Relaxed structures from a DFT study of the step O-H* + SiMe3(NMe2) → O-SiMe3* + HNMe2 on hydroxylated monoclinic HfO2(001), with 7.6 bridging OH per nm²

They can include metastable forms, forms that only their symmetry keeps from distorting, and reference structures, such as a clean host or a free molecule. Many lattices were held, and may come from another functional. Learned potentials proposed many of the starting structures, and made any amorphous part.

A slab (3 C, 24 H, 32 Hf, 72 O and 1 Si atoms), relaxed in r2SCAN+rVV10 with the first 36 atoms held:
132
Lattice="10.179 0 0 0 10.3684 0 0 0 24" pbc="T T F"
H 3.292 1.962 4.75
H 8.381 1.962 4.751
H 3.289 7.146 4.75
H 8.379 7.145 4.75
O 3.831 1.323 5.223
O 8.92 1.323 5.223
O 3.829 6.508 5.222
O 8.919 6.507 5.222
H 0.565 0.193 5.391
H 5.654 0.192 5.391
H 0.564 5.377 5.39
H 5.653 5.374 5.393
O 4.339 3.886 5.525
O 9.429 3.885 5.525
O 4.34 9.069 5.524
O 9.429 9.069 5.524
O 1.188 0.791 5.85
O 6.277 0.791 5.849
O 1.187 5.975 5.849
O 6.276 5.973 5.85
Hf 2.993 4.966 6.441
Hf 8.083 4.966 6.441
Hf 2.994 10.15 6.441
Hf 8.083 10.15 6.441
Hf 5.069 2.405 6.675
Hf 10.159 2.406 6.675
Hf 5.069 7.59 6.674
Hf 10.158 7.59 6.674
O 1.733 3.438 6.968
O 6.823 3.437 6.968
O 1.733 8.621 6.968
O 6.823 8.621 6.968
O 3.591 1.225 7.779
O 8.681 1.225 7.779
O 3.591 6.409 7.778
O 8.681 6.409 7.778
O 4.034 3.887 8.057
O 9.122 3.887 8.058
O 4.034 9.072 8.056
O 9.123 9.072 8.056
O 0.811 1.647 8.581
O 5.901 1.645 8.58
O 0.812 6.83 8.579
O 5.902 6.829 8.58
Hf 2.464 2.771 8.946
Hf 7.552 2.772 8.947
Hf 2.463 7.956 8.945
Hf 7.553 7.956 8.945
Hf 4.696 0.217 9.402
Hf 9.786 0.217 9.402
Hf 4.697 5.401 9.402
Hf 9.787 5.4 9.401
O 1.298 4.259 9.688
O 6.387 4.26 9.691
O 1.299 9.45 9.685
O 6.386 9.446 9.688
O 3.127 1.327 10.345
O 8.216 1.327 10.344
O 3.128 6.51 10.343
O 8.217 6.51 10.342
O 3.622 3.836 10.616
O 8.708 3.838 10.619
O 3.62 9.022 10.613
O 8.709 9.021 10.612
O 0.353 0.898 11.282
O 5.446 0.9 11.277
O 0.357 6.079 11.273
O 5.447 6.083 11.277
Hf 2.054 4.946 11.557
Hf 7.143 4.949 11.561
Hf 2.053 10.131 11.557
Hf 7.144 10.133 11.555
Hf 4.282 2.397 12.017
Hf 9.369 2.4 12.018
Hf 4.28 7.582 12.013
Hf 9.373 7.578 12.009
O 0.866 8.674 12.347
O 0.858 3.502 12.365
O 5.952 3.499 12.368
O 5.95 8.688 12.362
O 2.705 1.279 12.913
O 7.795 1.28 12.913
O 2.704 6.461 12.908
O 7.798 6.47 12.909
O 3.167 3.944 13.173
O 8.259 3.955 13.184
O 3.169 9.13 13.171
O 8.261 9.13 13.168
O 4.992 1.756 14.013
O 10.068 1.773 14.014
O 10.076 6.941 14.002
O 4.983 6.953 13.999
Hf 1.667 2.765 14.278
Hf 6.759 2.765 14.285
Hf 1.671 7.944 14.269
Hf 6.762 7.945 14.27
Hf 3.737 0.21 14.529
Hf 8.831 0.207 14.517
Hf 3.74 5.399 14.525
Hf 8.819 5.407 14.541
O 0.508 9.617 15.005
O 0.469 4.396 15.074
O 5.56 4.4 15.066
O 5.567 9.587 15.075
H 6.192 5.061 15.443
O 7.374 6.417 15.423
H 6.204 10.249 15.431
H 1.127 10.254 15.429
O 2.378 1.288 15.456
O 7.461 1.272 15.455
H 1.085 5.002 15.536
O 2.392 6.479 15.455
O 2.908 3.846 15.725
O 8.01 3.837 15.741
O 2.914 9.027 15.727
O 8.066 8.971 15.694
H 3.441 3.2 16.196
H 8.582 3.187 16.16
H 3.447 8.373 16.187
H 0.204 7.246 16.888
Si 8.358 8.661 17.303
H 8.994 6.26 17.428
H 10.141 0.026 17.582
C 9.515 7.214 17.555
H 6.245 7.453 17.734
H 8.52 0.709 17.859
C 9.153 10.198 18.015
H 6.051 9.189 18.052
C 6.731 8.338 18.155
H 9.914 7.23 18.575
H 9.302 10.084 19.094
H 6.879 8.156 19.225

A slab (3 C, 24 H, 32 Hf, 72 O and 1 Si atoms), relaxed in rev-vdW-DF2 with the first 36 atoms held:
132
Lattice="10.179 0 0 0 10.3684 0 0 0 24" pbc="T T F"
H 3.292 1.962 4.75
H 8.381 1.962 4.751
H 3.289 7.146 4.75
H 8.379 7.145 4.75
O 3.831 1.323 5.223
O 8.92 1.323 5.223
O 3.829 6.508 5.222
O 8.919 6.507 5.222
H 0.565 0.193 5.391
H 5.654 0.192 5.391
H 0.564 5.377 5.39
H 5.653 5.374 5.393
O 4.339 3.886 5.525
O 9.429 3.885 5.525
O 4.34 9.069 5.524
O 9.429 9.069 5.524
O 1.188 0.791 5.85
O 6.277 0.791 5.849
O 1.187 5.975 5.849
O 6.276 5.973 5.85
Hf 2.993 4.966 6.441
Hf 8.083 4.966 6.441
Hf 2.994 10.15 6.441
Hf 8.083 10.15 6.441
Hf 5.069 2.405 6.675
Hf 10.159 2.406 6.675
Hf 5.069 7.59 6.674
Hf 10.158 7.59 6.674
O 1.733 3.438 6.968
O 6.823 3.437 6.968
O 1.733 8.621 6.968
O 6.823 8.621 6.968
O 3.591 1.225 7.779
O 8.681 1.225 7.779
O 3.591 6.409 7.778
O 8.681 6.409 7.778
O 4.041 3.888 8.072
O 9.129 3.887 8.073
O 4.04 9.072 8.071
O 9.13 9.072 8.072
O 0.816 1.641 8.594
O 5.906 1.64 8.593
O 0.817 6.824 8.593
O 5.907 6.824 8.593
Hf 2.468 2.772 8.966
Hf 7.556 2.772 8.967
Hf 2.467 7.957 8.966
Hf 7.557 7.956 8.965
Hf 4.698 0.219 9.424
Hf 9.788 0.219 9.424
Hf 4.699 5.403 9.424
Hf 9.789 5.402 9.423
O 1.299 4.253 9.722
O 6.388 4.254 9.725
O 1.3 9.442 9.72
O 6.387 9.438 9.722
O 3.125 1.327 10.373
O 8.214 1.327 10.373
O 3.126 6.511 10.372
O 8.216 6.51 10.371
O 3.632 3.835 10.654
O 8.718 3.837 10.657
O 3.63 9.022 10.652
O 8.719 9.02 10.651
O 0.361 0.903 11.316
O 5.454 0.905 11.311
O 0.364 6.084 11.308
O 5.454 6.089 11.312
Hf 2.061 4.944 11.603
Hf 7.15 4.947 11.606
Hf 2.06 10.13 11.603
Hf 7.15 10.131 11.601
Hf 4.286 2.396 12.065
Hf 9.374 2.398 12.065
Hf 4.286 7.581 12.062
Hf 9.378 7.577 12.057
O 0.863 3.509 12.425
O 5.957 3.506 12.427
O 0.869 8.683 12.41
O 5.954 8.696 12.424
O 2.708 1.278 12.969
O 7.797 1.278 12.969
O 2.706 6.461 12.965
O 7.8 6.469 12.964
O 3.178 3.944 13.232
O 8.269 3.953 13.243
O 3.179 9.13 13.231
O 8.273 9.128 13.23
O 4.999 1.755 14.074
O 10.075 1.772 14.077
O 10.083 6.942 14.067
O 4.991 6.953 14.063
Hf 1.677 2.765 14.347
Hf 1.679 7.946 14.341
Hf 6.772 7.947 14.344
Hf 6.768 2.765 14.355
Hf 3.753 0.202 14.6
Hf 8.846 0.197 14.588
Hf 3.754 5.392 14.596
Hf 8.833 5.399 14.608
O 5.582 4.405 15.146
O 0.527 9.622 15.1
O 0.49 4.402 15.155
O 5.59 9.596 15.159
O 2.376 1.273 15.532
O 7.46 1.257 15.531
H 6.223 5.086 15.514
O 7.378 6.404 15.5
O 2.388 6.466 15.532
H 1.158 10.281 15.505
H 6.237 10.277 15.501
H 1.119 5.031 15.599
O 2.935 3.831 15.803
O 8.037 3.823 15.818
O 2.943 9.011 15.807
O 8.092 8.957 15.778
H 3.466 3.183 16.294
H 8.611 3.171 16.253
H 3.474 8.352 16.283
H 0.248 7.266 17.065
Si 8.354 8.658 17.413
H 9.02 6.246 17.534
H 10.124 0.051 17.723
C 9.524 7.213 17.696
H 6.23 7.421 17.823
H 8.481 0.722 17.985
H 6.011 9.174 18.112
C 9.125 10.21 18.144
C 6.703 8.325 18.24
H 9.875 7.225 18.743
H 9.26 10.084 19.232
H 6.841 8.162 19.322

A slab (3 C, 24 H, 32 Hf, 72 O and 1 Si atoms), relaxed in PBEsol with the first 36 atoms held:
132
Lattice="10.179 0 0 0 10.3684 0 0 0 24" pbc="T T F"
H 3.292 1.962 4.75
H 8.381 1.962 4.751
H 3.289 7.146 4.75
H 8.379 7.145 4.75
O 3.831 1.323 5.223
O 8.92 1.323 5.223
O 3.829 6.508 5.222
O 8.919 6.507 5.222
H 0.565 0.193 5.391
H 5.654 0.192 5.391
H 0.564 5.377 5.39
H 5.653 5.374 5.393
O 4.339 3.886 5.525
O 9.429 3.885 5.525
O 4.34 9.069 5.524
O 9.429 9.069 5.524
O 1.188 0.791 5.85
O 6.277 0.791 5.849
O 1.187 5.975 5.849
O 6.276 5.973 5.85
Hf 2.993 4.966 6.441
Hf 8.083 4.966 6.441
Hf 2.994 10.15 6.441
Hf 8.083 10.15 6.441
Hf 5.069 2.405 6.675
Hf 10.159 2.406 6.675
Hf 5.069 7.59 6.674
Hf 10.158 7.59 6.674
O 1.733 3.438 6.968
O 6.823 3.437 6.968
O 1.733 8.621 6.968
O 6.823 8.621 6.968
O 3.591 1.225 7.779
O 8.681 1.225 7.779
O 3.591 6.409 7.778
O 8.681 6.409 7.778
O 4.031 3.892 8.054
O 9.12 3.891 8.055
O 4.031 9.076 8.053
O 9.12 9.076 8.054
O 0.805 1.657 8.584
O 5.895 1.656 8.583
O 0.805 6.84 8.583
O 5.895 6.84 8.583
Hf 2.46 2.782 8.944
Hf 7.548 2.782 8.945
Hf 2.46 7.967 8.944
Hf 7.549 7.967 8.944
Hf 4.687 0.225 9.4
Hf 9.776 0.227 9.401
Hf 4.688 5.41 9.4
Hf 9.777 5.409 9.399
O 1.289 4.269 9.681
O 6.378 4.27 9.684
O 1.289 9.457 9.679
O 6.377 9.453 9.683
O 3.116 1.331 10.344
O 8.204 1.332 10.345
O 3.116 6.514 10.343
O 8.205 6.514 10.342
O 3.608 3.836 10.608
O 8.695 3.837 10.612
O 3.606 9.022 10.607
O 8.695 9.022 10.609
O 0.336 0.893 11.284
O 5.429 0.893 11.281
O 0.339 6.074 11.277
O 5.43 6.078 11.281
Hf 2.039 4.943 11.552
Hf 7.129 4.946 11.556
Hf 2.039 10.129 11.553
Hf 7.129 10.129 11.554
Hf 4.26 2.393 12.012
Hf 9.347 2.394 12.014
Hf 4.259 7.578 12.011
Hf 9.351 7.574 12.007
O 0.85 8.668 12.34
O 0.844 3.491 12.351
O 5.939 3.488 12.353
O 5.936 8.679 12.356
O 2.683 1.281 12.909
O 7.773 1.279 12.912
O 2.681 6.464 12.906
O 7.775 6.472 12.907
O 3.145 3.95 13.162
O 8.237 3.96 13.173
O 3.146 9.136 13.161
O 8.24 9.134 13.167
O 4.958 1.774 14.016
O 10.035 1.789 14.02
O 4.949 6.972 14.006
O 10.045 6.957 14.005
Hf 1.639 2.777 14.267
Hf 6.729 2.78 14.276
Hf 1.641 7.958 14.263
Hf 6.734 7.958 14.27
Hf 3.712 0.214 14.52
Hf 8.804 0.209 14.516
Hf 3.713 5.403 14.517
Hf 8.792 5.41 14.531
O 0.458 4.425 15.046
O 5.55 4.43 15.037
O 0.494 9.644 14.998
O 5.555 9.619 15.056
O 2.329 1.276 15.446
O 7.414 1.267 15.447
H 6.201 5.132 15.372
O 7.324 6.402 15.416
O 2.34 6.469 15.447
H 1.135 10.322 15.373
H 6.21 10.312 15.379
H 1.096 5.079 15.455
O 2.89 3.841 15.708
O 7.994 3.834 15.723
O 2.899 9.022 15.711
O 8.043 8.968 15.693
H 8.57 3.166 16.131
H 3.422 3.176 16.176
H 3.431 8.346 16.163
H 0.204 7.274 16.974
Si 8.315 8.668 17.325
H 8.953 6.262 17.412
H 10.092 0.046 17.613
C 9.471 7.22 17.595
H 6.221 7.413 17.763
H 8.448 0.73 17.86
H 5.973 9.17 18.025
C 9.091 10.218 18.037
C 6.679 8.334 18.164
H 9.809 7.209 18.647
H 9.223 10.111 19.128
H 6.825 8.19 19.249
